Relaxed structures from a DFT study of N on Se's site next to interstitial H in ZnSe (F-43m)

They can include metastable forms, forms that only their symmetry keeps from distorting, and reference structures, such as a clean host or a free molecule. Many lattices were held, and may come from another functional. Learned potentials proposed many of the starting structures, and made any amorphous part.

A supercell with the defect (1 H, 1 N, 31 Se and 32 Zn atoms), relaxed in r2SCAN:
65
Lattice="0 11.333 0 -11.333 0 0 0 0 11.333" pbc="T T T"
Zn -8.525 8.475 0.006
Zn -5.72 11.28 0
Zn -5.672 5.678 0.06
Zn -11.322 11.327 0.06
Zn -0.152 5.515 0.319
H -1.808 3.859 1.015
Se -4.288 1.379 1.447
Se -9.988 1.497 1.448
Se -7.106 4.251 1.418
Se -4.169 7.012 1.448
Se -9.925 7.075 1.445
Se -7.106 9.894 1.44
Se -1.416 9.893 1.419
N -1.218 4.449 1.61
Zn -0.158 3.152 2.677
Zn -2.515 5.509 2.678
Zn -8.536 0.048 2.822
Zn -5.62 8.464 2.821
Zn -5.672 2.89 2.855
Zn -8.492 5.692 2.866
Zn -11.308 8.507 2.866
Zn -2.776 11.328 2.855
Se -7.076 1.434 4.239
Se -1.377 1.501 4.175
Se -9.928 4.273 4.237
Se -4.166 4.29 4.176
Se -1.393 7.072 4.238
Se -4.233 9.924 4.239
Se -7.053 7.098 4.263
Se -9.902 9.947 4.263
Zn -0.012 0.051 5.636
Zn -8.524 2.838 5.646
Zn -2.838 2.829 5.623
Zn -5.616 5.655 5.637
Zn -2.829 8.476 5.646
Zn -5.668 -0.001 5.656
Zn -11.305 5.695 5.677
Zn -8.493 8.506 5.676
Se -9.924 1.437 7.091
Se -4.242 1.423 7.068
Se -7.104 4.276 7.056
Se -1.412 4.255 7.057
Se -9.9 7.099 7.112
Se -4.229 7.076 7.091
Se -7.073 9.927 7.09
Se -1.39 9.896 7.056
Zn -5.719 2.832 8.447
Zn -2.834 11.28 8.448
Zn -11.32 2.891 8.499
Zn -2.776 5.679 8.499
Zn -5.668 8.486 8.501
Zn -8.514 11.331 8.501
Zn -8.533 5.652 8.552
Zn -0.015 8.466 8.551
Se -7.092 1.423 9.917
Se -1.391 1.383 9.878
Se -4.283 4.276 9.878
Se -7.073 7.075 9.933
Se -9.926 9.926 9.933
Se -4.244 9.908 9.918
Se -9.985 4.284 9.996
Se -1.382 7.014 9.996
Zn -3.228 2.439 10.945
Zn -8.542 2.825 11.33
Zn -2.841 8.457 11.33

A supercell with the defect (1 H, 1 N, 31 Se and 32 Zn atoms), relaxed in HSE06:
65
Lattice="0 11.333 0 -11.333 0 0 0 0 11.333" pbc="T T T"
Zn -8.528 8.471 0.005
Zn -5.722 11.278 0.007
Zn -5.671 5.679 0.06
Zn -11.32 11.329 0.06
Zn -0.155 5.511 0.32
H -1.809 3.857 1.018
Se -4.289 1.378 1.449
Se -7.107 4.25 1.418
Se -9.927 7.072 1.444
Se -7.111 9.889 1.441
Se -1.416 9.892 1.418
Se -9.99 1.499 1.451
Se -4.167 7.01 1.451
N -1.222 4.445 1.61
Zn -0.16 3.153 2.678
Zn -2.514 5.507 2.678
Zn -8.535 0.049 2.818
Zn -5.618 8.465 2.817
Zn -5.67 2.895 2.856
Zn -8.489 5.694 2.865
Zn -11.306 8.511 2.865
Zn -2.772 11.329 2.856
Se -7.076 1.434 4.237
Se -1.375 1.503 4.178
Se -9.928 4.274 4.237
Se -4.164 4.292 4.178
Se -1.392 7.071 4.237
Se -4.232 9.924 4.237
Se -7.051 7.099 4.264
Se -9.901 9.949 4.264
Zn -0.013 0.051 5.639
Zn -8.526 2.837 5.642
Zn -2.84 2.827 5.626
Zn -5.616 5.654 5.639
Zn -2.83 8.473 5.642
Zn -11.304 5.696 5.68
Zn -8.491 8.509 5.677
Zn -5.668 11.331 5.652
Se -9.923 1.437 7.093
Se -4.245 1.422 7.07
Se -7.109 4.277 7.054
Se -1.413 4.254 7.058
Se -9.9 7.1 7.114
Se -4.23 7.076 7.093
Se -7.072 9.927 7.092
Se -1.39 9.891 7.054
Zn -5.722 2.836 8.443
Zn -2.831 11.278 8.443
Zn -8.512 -0.001 8.503
Zn -11.316 2.895 8.499
Zn -2.771 5.683 8.499
Zn -5.667 8.487 8.503
Zn -8.532 5.652 8.553
Zn -0.015 8.468 8.553
Se -7.088 1.422 9.919
Se -1.389 1.381 9.874
Se -4.285 4.277 9.874
Se -7.073 7.074 9.934
Se -9.925 9.927 9.934
Se -4.245 9.912 9.919
Se -9.985 4.287 10
Se -1.38 7.014 10
Zn -3.236 2.43 10.935
Zn -8.541 2.822 11.328
Zn -2.844 8.459 11.328

A supercell with the defect (1 H, 1 N, 31 Se and 32 Zn atoms), relaxed in PBEsol:
65
Lattice="0 11.333 0 -11.333 0 0 0 0 11.333" pbc="T T T"
Zn -8.526 8.475 0.006
Zn -5.671 5.678 0.061
Zn -11.321 11.328 0.061
Zn -0.147 5.52 0.327
H -1.808 3.858 1.01
Se -4.294 1.373 1.449
Se -7.107 4.25 1.418
Se -9.922 7.078 1.449
Se -7.108 9.892 1.438
Se -1.416 9.892 1.418
Se -9.991 1.5 1.451
Se -4.166 7.008 1.451
N -1.213 4.454 1.614
Zn -0.156 3.16 2.681
Zn -2.507 5.51 2.681
Zn -8.535 0.048 2.817
Zn -5.619 8.465 2.817
Zn -5.671 2.893 2.856
Zn -8.486 5.694 2.867
Zn -11.306 8.514 2.868
Zn -2.773 11.329 2.856
Se -7.077 1.435 4.237
Se -1.373 1.505 4.174
Se -9.926 4.278 4.239
Se -4.161 4.293 4.175
Se -1.39 7.074 4.24
Se -4.233 9.923 4.236
Se -7.049 7.099 4.265
Se -9.901 9.95 4.265
Zn -0.015 0.052 5.639
Zn -8.524 2.838 5.644
Zn -2.84 2.826 5.625
Zn -5.614 5.652 5.638
Zn -2.829 8.476 5.644
Zn -11.303 5.697 5.683
Zn -8.492 8.508 5.678
Zn -5.67 11.33 5.652
Se -9.924 1.439 7.091
Se -4.246 1.42 7.065
Se -7.104 4.274 7.055
Se -1.412 4.254 7.056
Se -9.899 7.1 7.114
Se -4.229 7.076 7.092
Se -7.073 9.927 7.091
Se -1.393 9.895 7.055
Zn -5.72 2.828 8.447
Zn -2.839 11.279 8.447
Zn -11.318 2.895 8.5
Zn -2.772 5.681 8.499
Zn -5.671 8.482 8.502
Zn -8.517 11.329 8.501
Zn -8.532 5.647 8.551
Zn -0.019 8.468 8.551
Se -7.095 1.42 9.916
Se -1.39 1.379 9.871
Se -4.288 4.277 9.871
Se -7.075 7.072 9.934
Se -9.928 9.925 9.933
Se -4.247 9.905 9.916
Se -9.986 4.287 10.001
Se -1.38 7.014 10.001
Zn -3.24 2.427 10.934
Zn -8.542 2.822 11.329
Zn -2.845 8.457 11.329
Zn -5.721 11.279 11.33

A supercell with the defect (1 H, 1 N, 31 Se and 32 Zn atoms), relaxed in RPBE:
65
Lattice="0 11.333 0 -11.333 0 0 0 0 11.333" pbc="T T T"
Zn -8.531 8.469 0.004
Zn -5.717 11.283 0.017
Zn -5.672 5.685 0.069
Zn -11.315 11.328 0.069
Zn -0.164 5.504 0.304
H -1.838 3.829 0.982
Se -7.11 4.25 1.417
Se -9.934 7.065 1.436
Se -7.113 9.887 1.443
Se -1.416 9.889 1.417
Se -4.285 1.381 1.463
Se -9.986 1.501 1.458
Se -4.166 7.014 1.457
N -1.246 4.421 1.581
Zn -0.172 3.137 2.665
Zn -2.53 5.495 2.666
Zn -8.53 0.049 2.822
Zn -5.619 8.469 2.821
Zn -5.673 2.901 2.86
Zn -8.493 5.693 2.866
Zn -11.307 8.506 2.866
Zn -2.765 11.327 2.859
Se -7.07 1.434 4.241
Se -1.369 1.503 4.178
Se -9.938 4.265 4.228
Se -4.164 4.298 4.178
Se -1.401 7.062 4.228
Se -4.233 9.929 4.24
Se -7.052 7.099 4.264
Se -9.901 9.948 4.264
Zn -0.012 0.051 5.643
Zn -8.53 2.835 5.638
Zn -2.844 2.823 5.624
Zn -5.616 5.655 5.643
Zn -2.832 8.47 5.637
Zn -5.663 0.003 5.663
Zn -11.303 5.696 5.675
Zn -8.491 8.509 5.678
Se -9.92 1.437 7.097
Se -4.239 1.427 7.079
Se -7.11 4.277 7.051
Se -1.413 4.253 7.052
Se -9.9 7.1 7.113
Se -4.23 7.08 7.096
Se -7.07 9.929 7.093
Se -1.39 9.89 7.051
Zn -8.506 0.002 8.507
Zn -5.715 2.848 8.451
Zn -11.315 2.901 8.497
Zn -2.766 5.685 8.497
Zn -5.665 8.493 8.507
Zn -2.819 11.284 8.451
Zn -8.528 5.651 8.552
Zn -0.016 8.472 8.552
Se -7.08 1.426 9.921
Se -1.375 1.386 9.88
Se -4.28 4.292 9.88
Se -7.07 7.077 9.934
Se -9.923 9.93 9.934
Se -4.242 9.92 9.921
Se -9.984 4.292 10
Se -1.375 7.016 9.999
Zn -3.228 2.439 10.946
Zn -8.54 2.819 11.324
Zn -2.848 8.46 11.324
